Relaxed structures: Sr2BiF2

The outermost plane of F on both faces of a (101) film of Sr2BiF2 was replaced by H, N or Cl. The film has 10 atoms in its cell. They relaxed, at the in-plane lattice that an earlier step gave it.

A (101) film of Sr2BiF2, about 8 Å thick (on the ordered crystal's own axes), relaxed in PBEsol (our DFT code):
10
Lattice="7.6984 0.0005 0 -1.0535 3.8868 0 0 0 19.5734" pbc="T T F"
F 4.383 3.274 6.688
Sr 6.106 1.655 6.753
Bi 1.192 0.323 8.167
F 5.026 1.362 8.804
Sr 3.175 2.947 8.901
Sr 6.631 1.797 10.672
F 4.78 3.382 10.77
Bi 1.97 0.534 11.406
Sr 3.7 3.089 12.82
F 5.423 1.47 12.886

A (101) film of Sr2BiF2, about 8 Å thick (on the ordered crystal's own axes), relaxed in r2SCAN (VASP):
10
Lattice="7.6984 0.0005 0 -1.0535 3.8868 0 0 0 19.5734" pbc="T T F"
F 4.339 3.262 6.65
Sr 6.091 1.651 6.707
Bi 1.192 0.323 8.111
F 5.032 1.364 8.794
Sr 3.159 2.942 8.903
Sr 6.647 1.802 10.67
F 4.774 3.38 10.78
Bi 1.969 0.534 11.463
F 5.467 1.482 12.924
Sr 3.715 3.093 12.867

A (101) film of Sr2BiF2, about 8 Å thick (on the ordered crystal's own axes), with H for the outermost F, relaxed in PBEsol (our DFT code):
10
Lattice="7.6984 0.0005 0 -1.0535 3.8868 0 0 0 19.1987" pbc="T T F"
H 4.355 3.267 6.483
Sr 6.125 1.66 6.562
Bi 1.195 0.324 7.961
F 5.026 1.362 8.598
Sr 3.167 2.945 8.741
Sr 6.639 1.799 10.457
F 4.78 3.382 10.601
Bi 1.966 0.533 11.237
Sr 3.682 3.084 12.637
H 5.451 1.478 12.715

A (101) film of Sr2BiF2, about 8 Å thick (on the ordered crystal's own axes), with H for the outermost F, relaxed in r2SCAN (VASP):
10
Lattice="7.6984 0.0005 0 -1.0535 3.8868 0 0 0 19.1987" pbc="T T F"
H 4.316 3.256 6.407
Sr 6.095 1.652 6.509
Bi 1.19 0.323 7.897
F 5.025 1.362 8.59
Sr 3.144 2.938 8.749
Sr 6.662 1.806 10.45
F 4.781 3.382 10.608
Bi 1.971 0.534 11.302
Sr 3.712 3.092 12.69
H 5.491 1.488 12.792

A (101) film of Sr2BiF2, about 8 Å thick (on the ordered crystal's own axes), with N for the outermost F, relaxed in PBEsol (our DFT code):
10
Lattice="7.6984 0.0005 0 -1.0535 3.8868 0 0 0 19.1987" pbc="T T F"
Sr 6.178 1.675 6.326
N 4.588 3.33 6.318
Bi 1.127 0.306 8.232
Sr 3.479 3.029 8.421
F 5.212 1.413 8.62
F 4.594 3.331 10.578
Sr 6.327 1.715 10.778
Bi 2.034 0.551 10.967
N 5.218 1.414 12.881
Sr 3.628 3.07 12.872

A (101) film of Sr2BiF2, about 8 Å thick (on the ordered crystal's own axes), with N for the outermost F, relaxed in r2SCAN (VASP):
10
Lattice="7.6984 0.0005 0 -1.0535 3.8868 0 0 0 19.1987" pbc="T T F"
N 4.543 3.318 6.231
Sr 6.175 1.674 6.252
Bi 1.144 0.31 8.225
Sr 3.477 3.029 8.399
F 5.245 1.422 8.6
F 4.561 3.323 10.598
Sr 6.33 1.716 10.8
Bi 2.018 0.547 10.974
Sr 3.631 3.07 12.947
N 5.263 1.426 12.968

A (101) film of Sr2BiF2, about 8 Å thick (on the ordered crystal's own axes), with Cl for the outermost F, relaxed in PBEsol (our DFT code):
10
Lattice="7.6984 0.0005 0 -1.0535 3.8868 0 0 0 19.1987" pbc="T T F"
Cl 3.957 3.159 5.844
Sr 6.267 1.699 6.503
Bi 1.182 0.32 8.003
F 5.056 1.37 8.531
Sr 3.17 2.945 8.755
Sr 6.637 1.799 10.444
F 4.75 3.374 10.668
Bi 1.979 0.537 11.196
Sr 3.539 3.046 12.696
Cl 5.849 1.585 13.354

A (101) film of Sr2BiF2, about 8 Å thick (on the ordered crystal's own axes), with Cl for the outermost F, relaxed in r2SCAN (VASP):
10
Lattice="7.6984 0.0005 0 -1.0535 3.8868 0 0 0 19.1987" pbc="T T F"
Cl 3.935 3.153 5.775
Sr 6.268 1.699 6.448
Bi 1.18 0.32 7.965
F 5.061 1.372 8.513
Sr 3.159 2.943 8.751
Sr 6.647 1.802 10.447
F 4.745 3.372 10.686
Bi 1.981 0.537 11.234
Sr 3.538 3.045 12.751
Cl 5.871 1.591 13.423
